Relaxed surfaces of Sr2Ir3O8 (R-3m)

Miller indices refer to the conventional cell with roughly a = 6.3 Å, c = 16.2 Å. A slab's termination, or an adsorbate's site, needn't be the most stable one. Unless it was free, the lattice is the bulk crystal's, which may come from another functional.

A (0001) slab (6 Ir, 16 O and 4 Sr atoms, net moment 1.5 μB), relaxed in r2SCAN:
26
Lattice="6.3558 0 0 -3.1779 5.5043 0 0 0 25.1675" pbc="T T F"
Sr 0 0 8.079
O 1.797 1.037 8.987
O 4.559 1.037 8.987
O 3.178 3.43 8.987
O 0 3.67 8.996
Ir 3.178 0.008 9.957
Ir 1.596 2.748 9.957
Ir 4.76 2.748 9.957
O 3.178 1.835 10.895
O 0 2.046 10.95
O -1.406 4.481 10.95
O 1.406 4.481 10.95
Sr 0 0 12.276
Sr 0 3.67 12.891
O 0 1.623 14.218
O -1.772 4.693 14.218
O 1.772 4.693 14.218
O 3.178 1.835 14.272
Ir 1.596 0.921 15.211
Ir 4.76 0.921 15.211
Ir 3.178 3.662 15.211
O 0 0 16.172
O 3.178 0.24 16.181
O 1.797 2.632 16.181
O 4.559 2.632 16.181
Sr 0 3.67 17.089

A (0001) slab with H2O added as an adsorbate (2 H, 6 Ir, 17 O and 4 Sr atoms, net moment 1.8 μB), relaxed in r2SCAN with the first 13 atoms held:
29
Lattice="6.3558 0 0 -3.1779 5.5043 0 0 0 25.1675" pbc="T T F"
Sr 0 0 6.829
O 1.797 1.037 7.737
O 4.559 1.037 7.737
O 3.178 3.43 7.737
O 0 3.67 7.746
Ir 3.178 0.008 8.707
Ir 1.596 2.748 8.707
Ir 4.76 2.748 8.707
O 3.178 1.835 9.645
O 0 2.046 9.7
O -1.406 4.481 9.7
O 1.406 4.481 9.7
Sr 0 0 11.026
Sr 0.004 3.662 11.667
O 0.001 1.603 12.961
O 3.183 1.818 12.994
O -1.779 4.69 12.979
O 1.782 4.699 12.983
Ir 1.604 0.91 13.972
Ir 4.759 0.919 13.983
Ir 3.182 3.648 13.964
O 3.178 0.199 14.941
O 1.78 2.615 14.919
O 4.57 2.627 14.946
O -3.174 5.498 14.971
Sr 0.033 3.687 16.026
H 2.75 4.856 16.439
H 2.724 3.379 16.756
O 2.433 4.218 17.146

A (0001) slab with NH3 added as an adsorbate (3 H, 6 Ir, 1 N, 16 O and 4 Sr atoms, net moment 1.7 μB), relaxed in r2SCAN with the first 13 atoms held:
30
Lattice="6.3558 0 0 -3.1779 5.5043 0 0 0 25.1675" pbc="T T F"
Sr 0 0 6.829
O 1.797 1.037 7.737
O 4.559 1.037 7.737
O 3.178 3.43 7.737
O 0 3.67 7.746
Ir 3.178 0.008 8.707
Ir 1.596 2.748 8.707
Ir 4.76 2.748 8.707
O 3.178 1.835 9.645
O 0 2.046 9.7
O -1.406 4.481 9.7
O 1.406 4.481 9.7
Sr 0 0 11.026
Sr -0.002 3.671 11.652
O 0.004 1.616 12.982
O 3.18 1.84 12.994
O -1.78 4.704 12.983
O 1.777 4.695 12.96
Ir 1.6 0.93 13.978
Ir 4.759 0.925 13.967
Ir 3.178 3.662 13.97
O 3.189 0.249 14.935
O 4.592 2.645 14.922
O 6.35 0.005 14.968
O 1.811 2.639 14.955
Sr -0.016 3.701 15.944
H -2.699 4.807 16.663
H 3.614 3.251 17.088
N -2.337 4.142 17.37
H 3.635 4.395 18.272
